Relaxed structures from a DFT study of one H2 molecule in hydrogenated amorphous silicon carbonitride (SiCN:H) with 21% H (modelled as Si46N32C26H28)

They can include metastable forms, forms that only their symmetry keeps from distorting, and reference structures, such as a clean host or a free molecule. Many lattices were held, and may come from another functional. Learned potentials proposed many of the starting structures, and made any amorphous part.

A cell of the film with one added H2 (26 C, 30 H, 32 N and 46 Si atoms), relaxed in r2SCAN+rVV10:
134
Lattice="11.1336 0.1343 0.0898 0.134 11.1444 -0.0813 0.0886 -0.0813 11.3627" pbc="T T T"
H 3.115 3.135 0.037
C 9.488 6.246 0.152
H 4.313 6.632 0.25
H 1.086 1.693 0.445
H 10.211 5.461 0.401
Si 7.727 5.9 0.413
C 10.995 10.069 0.434
H 8.611 1.378 0.51
C 4.795 10.663 0.494
Si 1.558 10.449 0.64
N 6.936 7.404 0.846
Si 3.453 1.102 1.044
Si 6.238 3.491 1.031
C 9.624 7.535 1.026
C 8.214 10.19 0.986
Si 6.663 11.162 1.123
C 1.571 1.049 1.191
Si 4.089 8.886 1.253
N 7.576 4.534 1.492
N 6.433 1.829 1.57
Si 7.981 8.501 1.623
Si 9.84 10.533 1.784
H 4.957 5.342 1.876
H 1.039 6.268 1.908
C 2.452 9.468 1.982
H 3.952 3.943 2.178
C 4.99 4.291 2.215
N 10.194 0.889 2.577
Si 10.105 7.237 2.683
N 4.799 8.241 2.743
N 6.338 10.864 2.734
C 3.784 1.304 2.844
N 0.496 6.334 2.768
Si 0.846 1.284 2.914
Si 5.567 1.252 3.008
Si 8.4 4.621 3.08
N 10.46 9.098 3.096
N 9.855 3.74 3.154
N 1.714 3.059 3.297
Si 3.244 10.728 3.327
N 8.833 6.27 3.415
Si 1.13 9.278 3.373
Si 5.865 9.456 3.464
Si 9.59 2.048 3.628
C 7.538 8.657 3.618
C 1.486 10.977 3.923
H 10.069 9.345 4.018
H 8.144 9.465 4.043
Si 0.309 3.766 4.061
Si 5.53 4.554 4.053
N 3.021 6.139 4.072
Si 3.119 2.512 4.168
Si 1.366 6.537 4.224
Si 4.325 7.283 4.168
Si 7.599 7.008 4.433
C 5.844 6.335 4.487
C 4.53 10.201 4.53
N 11.026 2.276 4.611
C 7.249 3.969 4.564
N 5.765 1.551 4.651
N 1.287 8.199 4.72
N 8.653 1.451 5.003
C 4.227 3.8 5.241
Si 7.146 2.222 5.322
C 0.903 5.128 5.404
Si 4.543 0.642 5.515
N 2.933 1.407 5.541
Si 2.895 5.051 5.468
H 5.79 6.184 5.581
Si 1.529 0.337 5.734
Si 10.036 2.011 5.991
H 10.083 4.405 6.02
N 8.207 6.481 6.012
C 3.898 7.94 6.021
H 6.416 8.886 6.106
Si 5 9.385 6.112
Si 7.81 4.77 6.234
Si 2.126 8.504 6.252
N 0.096 0.846 6.598
C 9.415 3.72 6.558
H 4.201 7.119 6.678
N 2.253 10.181 6.675
H 3.105 5.628 6.816
H 7.842 7.013 6.807
H 10.07 9.382 6.903
N 6.486 2.181 6.962
Si 5.294 3.483 7.026
C 5.04 11.016 7.04
Si 0.504 5.813 7.334
N 6.476 4.715 7.469
C 1.007 7.655 7.531
H 8.822 11.192 7.529
Si 3.364 10.855 7.891
Si 6.314 0.749 7.963
H 1.529 4.996 8.049
H 2.479 2.058 8.089
Si 10.774 9.083 8.185
Si 0.373 0.884 8.285
Si 9.777 3.864 8.327
H 1.661 7.499 8.4
C 8.03 0.256 8.47
N 4.385 3.19 8.473
N 10.235 5.54 8.505
C 2.176 1.141 8.598
H 3.569 3.791 8.593
N 10.45 2.322 8.806
N 11.133 10.663 8.986
N 3.975 9.805 9.108
N 8.336 3.522 9.204
Si 6.926 4.501 9.26
Si 8.826 1.861 9.406
C 9.633 8.345 9.487
N 5.62 0.905 9.589
Si 9.252 6.534 9.629
H 2.353 1.3 9.665
H 1.657 9.036 9.674
H 3.301 9.345 9.703
Si 8.352 9.853 9.71
C 7.338 6.141 9.925
Si 4.952 2.451 9.977
H 1.84 8.377 9.961
N 6.676 9.264 9.953
Si 5.295 10.421 10.072
H 3.756 7.615 10.368
Si 10.179 10.89 10.488
N 6.059 3.617 10.609
Si 6.333 7.646 10.627
H 2.458 10.293 10.794
H 0.705 7.274 10.865
C 9.418 1.436 11.073
N 3.789 2.241 11.209
C 4.497 7.556 11.172
Si 10.671 8.318 11.158
H 10.119 2.224 11.358

A cell of the film with one added H2 (26 C, 30 H, 32 N and 46 Si atoms), relaxed in r2SCAN+rVV10:
134
Lattice="11.3335 0.0023 -0.0803 0.0021 11.3326 0.0532 -0.0801 0.0533 11.3846" pbc="T T T"
C 6.927 3.207 0.137
H 10.316 8.057 0.118
N 0.32 1.191 0.209
H 0.257 5.029 0.401
Si 2.738 4.595 0.598
H 6.833 4.149 0.69
Si 10.495 4.099 0.82
H 2.672 10.929 0.814
H 8.449 5.572 1.016
H 3.785 8.414 1.006
C 2.529 2.889 1.052
N 7.051 0.031 1.273
N 4.885 1.449 1.329
N 9.172 1.545 1.353
Si 6.514 1.79 1.424
C 10.168 10.438 1.446
Si 10.854 1.138 1.649
H 1.547 3.056 1.646
H 4.093 8.81 1.563
C 9.08 4.984 1.693
N 11.2 3.064 1.968
Si 8.632 11.325 1.969
C 2.596 5.482 2.239
H 10.548 9.72 2.189
Si 3.718 2.198 2.324
H 9.588 5.726 2.343
H 1.648 6.046 2.257
H 3.379 6.245 2.37
H 6.56 8.216 2.43
N 7.023 2.59 2.828
H 1.948 0.652 2.873
N 2.961 0.774 2.897
Si 8.069 4.071 3.034
H 6.074 5.342 2.981
H 8.234 8.304 3.004
C 7.183 8.322 3.329
H 2.328 8.543 3.328
C 11.195 0.938 3.599
Si 10.918 2.846 3.624
N 4.206 3.365 3.621
C 6.751 5.125 3.836
C 8.277 11.258 3.77
Si 2.735 4.381 3.884
N 4.933 9.978 3.935
Si 7.857 1.77 4.139
Si 6.757 9.997 4.11
Si 3.763 11.308 4.248
C 9.148 3.171 4.276
N 2.504 8.487 4.331
C 1.308 3.313 4.538
Si 10.111 11.004 4.493
Si 6.906 6.929 4.572
Si 5.689 3.676 4.681
H 4.659 0.987 4.796
H 2.416 6.468 4.801
Si 4.203 8.652 4.859
N 10.845 9.386 4.88
Si 1.194 1.382 5.003
N 2.929 5.619 5.082
N 5.217 7.217 5.118
N 6.721 2.247 5.422
C 2.256 11.165 5.396
Si 1.325 9.269 5.457
N 8.304 7.241 5.665
N 6.926 10.078 5.835
N 10.481 4.755 5.941
Si 9.833 8.21 5.872
N 9.678 0.173 6.017
Si 9.004 3.919 6.012
Si 4.287 6.016 6.058
H 10.892 7.228 6.054
Si 0.628 3.855 6.22
N 5.136 4.53 6.165
H 10.568 5.574 6.531
C 0.454 2.022 6.646
C 4.077 9.27 6.551
Si 8.369 10.561 6.646
H 3.327 3.071 6.718
N 7.753 4.883 6.877
N 1.527 8.5 6.964
Si 5.671 10.037 7.026
Si 3.069 10.802 7.011
Si 10.176 1.438 7.07
Si 7.359 1.888 7.068
N 8.937 2.588 7.082
Si 8.379 6.425 7.254
H 1.61 5.823 7.364
C 9.147 9.091 7.44
Si 6.201 4.349 7.511
H 9.802 6.413 7.634
N 7.69 0.291 7.717
C 3.177 2.717 7.743
C 1.212 4.866 7.703
N 3.86 6.642 7.709
Si 3.059 8.25 7.659
C 4.627 11.366 7.894
Si 1.641 1.682 8.017
H 10.09 9.366 7.982
C 6.233 2.68 8.162
H 0.274 5.09 8.237
Si 4.63 1.779 8.335
C 1.754 11.166 8.308
N 6.214 9.248 8.493
N 7.731 7.008 8.741
C 10.298 0.822 8.836
Si 7.829 8.707 8.835
Si 0.103 10.78 8.835
Si 2.259 3.945 8.896
N 5.599 4.888 9.106
Si 8.642 0.162 9.162
H 6.98 6.492 9.194
Si 4.359 6.061 9.292
N 3.325 9.059 9.33
Si 4.866 9.992 9.277
H 7.087 1.638 9.559
C 1.275 2.56 9.621
Si 5.885 3.285 9.907
Si 2.129 10.203 9.914
N 4.591 2.084 10.083
Si 10.947 2.09 10.128
H 2.145 6.032 10.14
C 2.895 5.215 10.221
H 4.843 7.162 10.15
N 0.343 9.804 10.199
C 8.476 9.851 10.202
C 7.746 1.166 10.274
N 5.413 10.714 10.722
N 9.855 3.296 10.752
C 2.751 0.073 11.141
Si 7.08 10.946 11.069
Si 4.441 0.751 11.183
Si 1.833 1.691 11.183
Si 10.165 9.566 11.2
Si 8.482 2.419 11.326

A cell of the film with one added H2 (26 C, 30 H, 32 N and 46 Si atoms), relaxed in r2SCAN+rVV10:
134
Lattice="11.3335 0.0023 -0.0803 0.0021 11.3326 0.0532 -0.0801 0.0533 11.3846" pbc="T T T"
C 6.921 3.201 0.135
H 10.316 8.056 0.119
N 0.317 1.19 0.208
H 0.227 5.052 0.404
Si 2.768 4.583 0.592
H 6.822 4.143 0.688
Si 10.484 4.106 0.815
H 2.671 10.921 0.814
H 8.404 5.525 0.974
C 2.528 2.884 1.051
N 7.05 0.029 1.273
N 4.882 1.444 1.329
N 9.171 1.545 1.352
Si 6.511 1.786 1.423
C 10.167 10.437 1.445
Si 10.852 1.14 1.648
H 1.544 3.063 1.641
C 9.048 4.973 1.669
N 11.198 3.072 1.964
Si 8.632 11.324 1.968
C 2.638 5.481 2.224
H 1.706 6.067 2.227
H 10.547 9.719 2.19
Si 3.716 2.193 2.325
H 9.534 5.745 2.294
H 3.44 6.225 2.358
H 6.567 8.217 2.431
N 7.02 2.586 2.827
H 1.946 0.649 2.874
N 2.959 0.771 2.898
Si 8.061 4.07 3.026
H 6.069 5.345 2.984
H 8.24 8.305 3.008
C 7.189 8.322 3.331
H 2.331 8.555 3.325
H -0.024 6.734 3.541
C 11.195 0.941 3.596
Si 10.917 2.85 3.619
N 4.206 3.361 3.622
C 6.748 5.124 3.836
C 8.278 11.258 3.769
Si 2.74 4.385 3.879
H 11.148 6.174 3.932
N 4.936 9.979 3.935
Si 7.857 1.771 4.137
Si 6.757 9.997 4.11
Si 3.765 11.306 4.248
C 9.147 3.178 4.271
N 2.506 8.49 4.329
C 1.308 3.319 4.534
Si 10.111 11.005 4.493
Si 6.91 6.928 4.572
Si 5.689 3.675 4.681
H 4.657 0.988 4.796
H 2.418 6.471 4.794
Si 4.207 8.653 4.856
N 10.846 9.388 4.884
Si 1.195 1.384 4.999
N 2.932 5.623 5.077
N 5.22 7.217 5.117
N 6.722 2.247 5.421
C 2.255 11.166 5.395
Si 1.326 9.271 5.457
N 8.312 7.237 5.666
N 6.927 10.078 5.835
N 10.481 4.756 5.946
Si 9.833 8.215 5.881
N 9.676 0.176 6.016
Si 9.001 3.921 6.01
Si 4.289 6.017 6.055
H 10.893 7.245 6.103
Si 0.629 3.855 6.22
N 5.134 4.528 6.164
H 10.566 5.573 6.54
C 4.078 9.269 6.549
C 0.453 2.023 6.644
Si 8.368 10.563 6.647
H 3.327 3.067 6.716
N 7.75 4.883 6.875
N 1.529 8.499 6.961
Si 5.67 10.036 7.025
Si 3.068 10.8 7.01
Si 10.175 1.439 7.069
Si 7.358 1.889 7.067
N 8.936 2.589 7.08
Si 8.379 6.422 7.257
H 1.615 5.822 7.365
C 9.144 9.096 7.444
Si 6.199 4.347 7.51
H 9.799 6.404 7.645
N 7.688 0.292 7.716
C 3.176 2.713 7.74
C 1.214 4.865 7.703
N 3.862 6.641 7.706
Si 3.061 8.249 7.656
C 4.626 11.363 7.894
Si 1.64 1.68 8.015
H 10.088 9.368 7.986
C 6.231 2.678 8.161
H 0.278 5.091 8.239
Si 4.628 1.776 8.333
C 1.751 11.164 8.306
N 6.212 9.248 8.493
N 7.728 7.008 8.741
C 10.296 0.822 8.834
Si 7.827 8.708 8.835
Si 0.1 10.78 8.834
Si 2.261 3.941 8.894
N 5.6 4.886 9.105
Si 8.64 0.161 9.161
H 6.975 6.493 9.193
Si 4.36 6.059 9.288
N 3.323 9.058 9.326
Si 4.864 9.99 9.276
H 7.084 1.635 9.558
C 1.275 2.557 9.62
Si 5.882 3.281 9.904
Si 2.126 10.199 9.911
N 4.588 2.08 10.081
Si 10.946 2.09 10.127
H 4.841 7.16 10.148
C 2.904 5.206 10.216
H 2.153 6.024 10.151
N 0.34 9.802 10.197
C 8.475 9.85 10.203
C 7.742 1.163 10.274
N 9.851 3.293 10.748
N 5.41 10.707 10.725
C 2.748 0.067 11.141
Si 7.078 10.943 11.07
Si 4.438 0.747 11.183
Si 1.83 1.686 11.182
Si 10.164 9.564 11.199
Si 8.479 2.417 11.324

A cell of the film with one added H2 (26 C, 30 H, 32 N and 46 Si atoms), relaxed in r2SCAN+rVV10:
134
Lattice="11.3335 0.0023 -0.0803 0.0021 11.3326 0.0532 -0.0801 0.0533 11.3846" pbc="T T T"
C 6.928 3.208 0.138
H 10.325 8.059 0.119
N 0.32 1.192 0.21
H 0.252 5.034 0.402
Si 2.743 4.593 0.599
H 6.835 4.15 0.689
Si 10.494 4.101 0.82
H 2.672 10.935 0.818
H 1.882 8.28 0.938
H 2.623 8.382 0.929
H 8.448 5.573 1.017
C 2.53 2.887 1.053
N 7.052 0.033 1.273
N 4.886 1.449 1.33
N 9.174 1.546 1.353
Si 6.514 1.791 1.424
C 10.169 10.438 1.445
Si 10.855 1.141 1.65
H 1.549 3.057 1.648
C 9.079 4.984 1.694
N 11.201 3.067 1.969
Si 8.634 11.326 1.969
C 2.6 5.476 2.244
H 10.549 9.72 2.189
Si 3.72 2.197 2.325
H 9.588 5.726 2.344
H 1.651 6.037 2.262
H 3.379 6.243 2.374
H 6.559 8.218 2.43
N 7.024 2.59 2.828
H 1.948 0.658 2.878
N 2.961 0.776 2.899
Si 8.069 4.072 3.034
H 6.074 5.342 2.982
H 8.233 8.305 3.003
C 7.183 8.322 3.329
H 2.325 8.549 3.329
C 11.196 0.94 3.599
Si 10.919 2.847 3.625
N 4.208 3.364 3.624
C 6.751 5.126 3.837
C 8.277 11.258 3.77
Si 2.738 4.379 3.887
N 4.932 9.979 3.934
Si 7.858 1.771 4.139
Si 6.755 9.998 4.109
Si 3.764 11.308 4.248
C 9.149 3.173 4.276
N 2.502 8.488 4.332
C 1.31 3.313 4.54
Si 10.111 11.005 4.493
Si 6.905 6.93 4.572
Si 5.691 3.677 4.683
H 4.658 0.987 4.799
H 2.416 6.467 4.801
Si 4.203 8.653 4.858
N 10.845 9.388 4.88
Si 1.195 1.383 5.004
N 2.93 5.619 5.084
N 5.216 7.217 5.118
N 6.722 2.247 5.422
C 2.256 11.166 5.396
Si 1.325 9.27 5.458
N 8.305 7.243 5.664
N 6.926 10.079 5.835
N 10.482 4.756 5.942
Si 9.833 8.211 5.872
N 9.678 0.175 6.017
Si 9.005 3.921 6.013
Si 4.288 6.017 6.059
H 10.892 7.23 6.054
Si 0.628 3.856 6.221
N 5.137 4.531 6.166
H 10.569 5.576 6.531
C 0.454 2.023 6.648
C 4.077 9.27 6.551
Si 8.369 10.562 6.645
H 3.329 3.074 6.721
N 7.754 4.885 6.878
N 1.526 8.502 6.965
Si 5.67 10.037 7.025
Si 3.069 10.804 7.012
Si 10.176 1.439 7.071
Si 7.359 1.889 7.069
N 8.937 2.589 7.083
Si 8.38 6.426 7.254
H 1.61 5.824 7.366
C 9.148 9.093 7.44
Si 6.202 4.35 7.512
H 9.802 6.415 7.633
N 7.69 0.292 7.717
C 3.178 2.718 7.745
C 1.212 4.867 7.705
N 3.861 6.644 7.71
Si 3.059 8.252 7.659
C 4.628 11.367 7.894
Si 1.642 1.684 8.018
H 10.091 9.37 7.981
C 6.234 2.681 8.163
H 0.275 5.091 8.239
Si 4.631 1.78 8.336
C 1.755 11.168 8.309
N 6.214 9.249 8.493
N 7.732 7.009 8.741
C 10.298 0.823 8.837
Si 7.83 8.709 8.834
Si 0.103 10.781 8.832
Si 2.259 3.947 8.898
N 5.6 4.889 9.107
Si 8.642 0.163 9.162
H 6.98 6.493 9.193
Si 4.359 6.061 9.293
N 3.325 9.062 9.327
Si 4.865 9.993 9.276
H 7.087 1.639 9.558
C 1.276 2.561 9.623
Si 5.886 3.285 9.907
Si 2.128 10.202 9.915
N 4.594 2.083 10.083
Si 10.948 2.09 10.129
H 2.148 6.035 10.146
C 2.896 5.216 10.222
H 4.84 7.163 10.153
N 0.341 9.806 10.197
C 8.476 9.851 10.202
C 7.745 1.165 10.274
N 5.411 10.709 10.726
N 9.855 3.296 10.752
C 2.751 0.074 11.142
Si 7.079 10.946 11.07
Si 4.441 0.751 11.184
Si 1.833 1.691 11.183
Si 10.166 9.568 11.198
Si 8.482 2.418 11.326

A cell of the film with one added H2 (26 C, 30 H, 32 N and 46 Si atoms), relaxed in r2SCAN+rVV10:
134
Lattice="11.3335 0.0023 -0.0803 0.0021 11.3326 0.0532 -0.0801 0.0533 11.3846" pbc="T T T"
C 6.924 3.204 0.138
H 10.308 8.056 0.103
N 0.318 1.19 0.209
H 0.234 5.051 0.412
Si 2.76 4.587 0.595
H 6.828 4.146 0.69
Si 10.488 4.103 0.821
H 2.672 10.921 0.816
H 8.431 5.558 1.012
C 2.53 2.885 1.051
N 7.051 0.031 1.272
N 4.884 1.444 1.33
N 9.171 1.546 1.354
Si 6.512 1.787 1.424
C 10.166 10.437 1.442
Si 10.853 1.142 1.648
H 1.548 3.06 1.642
C 9.064 4.973 1.69
N 11.199 3.066 1.966
Si 8.633 11.324 1.968
C 2.635 5.48 2.232
H 1.71 6.075 2.246
H 10.547 9.721 2.186
Si 3.718 2.194 2.326
H 9.564 5.716 2.341
H 11.159 7.301 2.267
H 3.445 6.216 2.365
H 6.559 8.215 2.43
N 7.019 2.584 2.83
H 1.947 0.649 2.873
N 2.96 0.772 2.9
Si 8.062 4.065 3.033
H 6.071 5.339 2.983
H 11.219 7.54 2.974
H 8.234 8.301 3.003
C 7.183 8.319 3.328
H 2.324 8.545 3.329
C 11.195 0.939 3.597
Si 10.917 2.847 3.623
N 4.207 3.36 3.624
C 6.748 5.122 3.837
C 8.277 11.255 3.768
Si 2.741 4.381 3.882
N 4.933 9.977 3.935
Si 7.856 1.767 4.14
Si 6.755 9.995 4.109
Si 3.765 11.305 4.248
C 9.146 3.17 4.275
N 2.502 8.487 4.332
C 1.309 3.315 4.535
Si 10.11 11.006 4.492
Si 6.905 6.927 4.571
Si 5.689 3.673 4.683
H 4.658 0.986 4.797
H 2.416 6.466 4.799
Si 4.204 8.651 4.857
N 10.846 9.39 4.885
Si 1.195 1.382 5
N 2.93 5.618 5.081
N 5.216 7.215 5.118
N 6.721 2.244 5.423
C 2.256 11.165 5.396
Si 1.327 9.272 5.46
N 8.304 7.242 5.665
N 6.926 10.076 5.835
N 10.48 4.754 5.94
Si 9.833 8.211 5.875
N 9.675 0.176 6.016
Si 9.003 3.919 6.011
H 10.892 7.226 6.046
Si 4.287 6.015 6.058
Si 0.628 3.855 6.217
N 5.135 4.528 6.165
H 10.567 5.573 6.531
C 0.453 2.022 6.644
C 4.076 9.268 6.55
Si 8.368 10.561 6.645
H 3.328 3.068 6.717
N 7.752 4.883 6.876
N 1.525 8.498 6.965
Si 5.67 10.034 7.025
Si 3.07 10.802 7.011
Si 10.175 1.439 7.069
Si 7.359 1.887 7.069
N 8.936 2.588 7.083
Si 8.379 6.424 7.254
H 1.611 5.821 7.365
C 9.148 9.092 7.441
Si 6.201 4.347 7.512
H 9.803 6.414 7.631
N 7.689 0.29 7.716
C 3.177 2.714 7.741
C 1.212 4.864 7.702
N 3.86 6.641 7.708
Si 3.059 8.248 7.658
C 4.627 11.363 7.894
Si 1.641 1.681 8.015
H 10.09 9.367 7.984
C 6.233 2.678 8.163
H 0.275 5.088 8.237
Si 4.63 1.776 8.335
C 1.754 11.166 8.307
N 6.213 9.245 8.492
N 7.733 7.007 8.741
C 10.297 0.822 8.835
Si 7.829 8.707 8.834
Si 0.102 10.781 8.834
Si 2.26 3.942 8.895
N 5.6 4.887 9.106
Si 8.641 0.162 9.161
H 6.982 6.491 9.194
Si 4.36 6.059 9.291
N 3.324 9.059 9.327
Si 4.865 9.989 9.276
H 7.088 1.639 9.558
C 1.276 2.557 9.621
Si 5.883 3.282 9.907
Si 2.128 10.2 9.912
N 4.59 2.08 10.082
Si 10.947 2.09 10.128
H 2.147 6.025 10.146
C 2.899 5.209 10.218
H 4.841 7.16 10.15
N 0.341 9.804 10.197
C 8.474 9.852 10.2
C 7.745 1.165 10.274
N 5.411 10.708 10.724
N 9.854 3.296 10.751
C 2.749 0.067 11.142
Si 7.079 10.945 11.068
Si 4.439 0.747 11.184
Si 1.832 1.687 11.183
Si 10.162 9.568 11.196
Si 8.48 2.419 11.326

A cell of the film with one added H2 (26 C, 30 H, 32 N and 46 Si atoms), relaxed in r2SCAN+rVV10:
134
Lattice="11.3335 0.0023 -0.0803 0.0021 11.3326 0.0532 -0.0801 0.0533 11.3846" pbc="T T T"
C 6.955 3.199 0.125
H 6.573 7.206 0.105
H 10.337 8.045 0.103
N 0.346 1.177 0.198
H 7.258 7.386 0.346
H 0.293 5.01 0.391
Si 2.759 4.582 0.582
H 6.862 4.142 0.677
Si 10.526 4.084 0.809
H 2.702 10.913 0.805
C 2.555 2.876 1.04
H 8.482 5.547 0.999
N 7.078 0.023 1.261
N 4.913 1.439 1.318
N 9.2 1.534 1.342
Si 6.541 1.781 1.412
C 10.192 10.424 1.435
Si 10.881 1.128 1.639
H 1.575 3.042 1.637
C 9.113 4.968 1.682
N 11.23 3.048 1.958
Si 8.659 11.314 1.958
C 2.622 5.473 2.223
H 1.676 6.04 2.245
H 10.572 9.706 2.179
Si 3.746 2.189 2.312
H 9.617 5.716 2.327
H 3.41 6.233 2.352
H 6.565 8.217 2.437
N 7.051 2.581 2.817
H 1.976 0.644 2.862
N 2.989 0.767 2.889
Si 8.098 4.061 3.022
H 6.106 5.335 2.966
H 8.25 8.297 2.979
C 7.204 8.317 3.323
H 2.355 8.545 3.316
C 11.222 0.926 3.588
Si 10.945 2.833 3.614
N 4.234 3.358 3.607
C 6.78 5.117 3.824
C 8.303 11.249 3.759
Si 2.762 4.372 3.87
N 4.96 9.973 3.928
Si 7.884 1.761 4.128
Si 6.782 9.99 4.102
Si 3.791 11.301 4.239
C 9.176 3.16 4.264
N 2.53 8.478 4.319
C 1.336 3.303 4.526
Si 10.137 10.995 4.482
Si 6.933 6.922 4.561
Si 5.718 3.668 4.668
H 4.682 0.983 4.79
H 2.441 6.459 4.786
Si 4.231 8.645 4.847
N 10.871 9.377 4.868
Si 1.222 1.371 4.991
N 2.955 5.61 5.066
N 5.242 7.207 5.105
N 6.749 2.238 5.41
Si 1.351 9.261 5.445
C 2.283 11.155 5.385
N 8.333 7.233 5.652
N 6.952 10.069 5.827
N 10.508 4.745 5.927
Si 9.86 8.202 5.861
N 9.704 0.165 6.006
Si 9.031 3.909 6
Si 4.312 6.006 6.042
H 10.919 7.22 6.043
Si 0.654 3.845 6.207
N 5.162 4.521 6.151
H 10.596 5.566 6.515
C 4.103 9.259 6.54
C 0.48 2.012 6.634
Si 8.395 10.552 6.636
H 3.354 3.06 6.707
N 7.779 4.874 6.863
N 1.551 8.49 6.951
Si 5.696 10.026 7.016
Si 3.096 10.792 7.001
Si 10.202 1.428 7.059
Si 7.385 1.88 7.057
N 8.964 2.579 7.072
Si 8.409 6.415 7.24
H 1.636 5.811 7.355
C 9.175 9.083 7.429
Si 6.228 4.341 7.498
H 9.831 6.401 7.62
Si 3.084 8.24 7.645
N 7.716 0.283 7.706
C 3.203 2.705 7.731
C 1.236 4.853 7.691
N 3.881 6.63 7.691
C 4.653 11.355 7.885
Si 1.667 1.67 8.005
H 10.118 9.357 7.972
C 6.259 2.672 8.151
H 0.298 5.078 8.225
Si 4.657 1.769 8.324
C 1.779 11.155 8.296
N 6.239 9.237 8.484
N 7.76 6.998 8.724
C 10.324 0.811 8.824
Si 7.856 8.697 8.823
Si 0.128 10.768 8.822
Si 2.282 3.932 8.885
N 5.626 4.881 9.095
Si 8.668 0.153 9.15
H 7.015 6.478 9.181
Si 4.376 6.045 9.272
N 3.35 9.05 9.315
Si 4.891 9.981 9.266
H 7.113 1.629 9.547
C 1.302 2.545 9.61
Si 5.911 3.276 9.895
Si 2.154 10.191 9.901
N 4.619 2.073 10.072
Si 10.975 2.076 10.117
H 2.17 6.02 10.125
H 4.836 7.158 10.123
C 2.917 5.201 10.206
N 0.368 9.792 10.187
C 8.503 9.843 10.189
C 7.771 1.156 10.263
N 9.884 3.283 10.741
N 5.438 10.699 10.714
C 2.778 0.059 11.131
Si 7.106 10.935 11.058
Si 4.468 0.74 11.173
Si 1.859 1.676 11.172
Si 10.19 9.556 11.187
Si 8.509 2.408 11.314

A cell of the film with one added H2 (26 C, 30 H, 32 N and 46 Si atoms), relaxed in r2SCAN+rVV10:
134
Lattice="11.3335 0.0023 -0.0803 0.0021 11.3326 0.0532 -0.0801 0.0533 11.3846" pbc="T T T"
Si 8.52 2.363 -0.04
N 0.277 1.189 0.228
C 6.885 3.205 0.155
H 10.27 8.071 0.165
H 0.22 5.021 0.426
Si 2.694 4.589 0.612
H 6.792 4.149 0.705
Si 10.454 4.094 0.841
H 2.632 10.921 0.838
H 8.41 5.569 1.034
C 2.485 2.884 1.071
N 7.008 0.031 1.293
N 4.843 1.447 1.348
N 9.129 1.546 1.374
Si 6.471 1.79 1.442
C 10.127 10.448 1.469
Si 10.811 1.132 1.668
H 1.504 3.05 1.667
C 9.04 4.981 1.712
N 11.159 3.059 1.988
Si 8.588 11.327 1.991
H 10.507 9.726 2.211
Si 3.675 2.195 2.343
C 2.556 5.48 2.253
H 1.609 6.045 2.274
H 9.547 5.723 2.362
H 3.342 6.241 2.382
H 6.513 8.218 2.449
N 6.98 2.588 2.847
H 1.907 0.648 2.892
N 2.919 0.772 2.92
H 6.033 5.338 2.998
H 8.189 8.302 3.021
Si 8.027 4.069 3.052
C 7.138 8.32 3.347
H 2.279 8.543 3.353
C 11.153 0.933 3.619
Si 10.876 2.839 3.643
N 4.164 3.363 3.638
C 8.233 11.256 3.791
Si 2.694 4.378 3.901
C 6.709 5.123 3.854
N 4.89 9.976 3.959
Si 6.712 9.994 4.13
Si 7.814 1.768 4.158
C 9.107 3.167 4.293
Si 3.722 11.304 4.27
N 2.459 8.48 4.355
Si 10.068 11 4.513
C 1.269 3.306 4.553
Si 6.861 6.927 4.589
Si 5.648 3.673 4.698
H 4.614 0.986 4.819
H 2.372 6.464 4.82
Si 4.16 8.649 4.879
N 10.802 9.381 4.9
Si 1.153 1.375 5.02
N 2.886 5.615 5.1
N 5.173 7.212 5.137
N 6.679 2.243 5.44
C 2.214 11.159 5.417
Si 1.281 9.263 5.481
N 8.259 7.24 5.682
Si 9.79 8.204 5.892
N 6.884 10.071 5.856
N 9.636 0.167 6.038
Si 8.964 3.915 6.029
N 10.442 4.748 5.957
Si 4.243 6.011 6.077
H 10.848 7.221 6.07
Si 0.589 3.846 6.233
N 5.093 4.525 6.182
H 10.53 5.564 6.551
C 4.033 9.262 6.573
C 0.413 2.014 6.663
H 3.29 3.062 6.737
Si 8.327 10.555 6.667
N 7.71 4.878 6.892
N 1.479 8.492 6.99
Si 5.628 10.027 7.047
Si 3.028 10.797 7.032
Si 10.134 1.433 7.088
Si 7.318 1.884 7.086
N 8.896 2.583 7.099
Si 8.335 6.42 7.269
H 1.547 5.819 7.389
Si 6.159 4.343 7.528
C 9.107 9.086 7.461
H 9.756 6.404 7.639
N 7.648 0.286 7.736
C 1.171 4.848 7.717
N 3.816 6.635 7.728
Si 3.016 8.243 7.681
C 3.139 2.707 7.76
C 4.587 11.357 7.915
Si 1.601 1.677 8.035
H 10.05 9.366 8.002
C 6.193 2.674 8.18
H 0.229 5.045 8.249
C 1.713 11.161 8.328
Si 4.591 1.771 8.354
N 6.173 9.24 8.515
N 7.693 7.001 8.76
C 10.255 0.821 8.855
Si 2.223 3.937 8.913
Si 7.79 8.701 8.856
Si 0.061 10.782 8.858
N 5.56 4.883 9.123
Si 8.6 0.159 9.181
H 6.944 6.484 9.214
Si 4.318 6.054 9.311
H 0.142 7.155 9.33
Si 4.824 9.984 9.298
N 3.282 9.054 9.35
H 7.046 1.635 9.577
C 1.236 2.554 9.64
H 11.196 6.794 9.841
Si 5.843 3.28 9.924
Si 2.088 10.199 9.935
N 4.552 2.076 10.101
Si 10.907 2.088 10.147
C 2.858 5.205 10.237
H 2.109 6.022 10.156
H 4.802 7.155 10.169
N 0.299 9.812 10.226
C 8.435 9.848 10.223
C 7.704 1.162 10.294
N 5.37 10.705 10.745
N 9.814 3.294 10.771
Si 7.038 10.943 11.09
C 2.709 0.066 11.164
Si 4.4 0.745 11.204
Si 1.79 1.685 11.203
Si 10.122 9.574 11.226
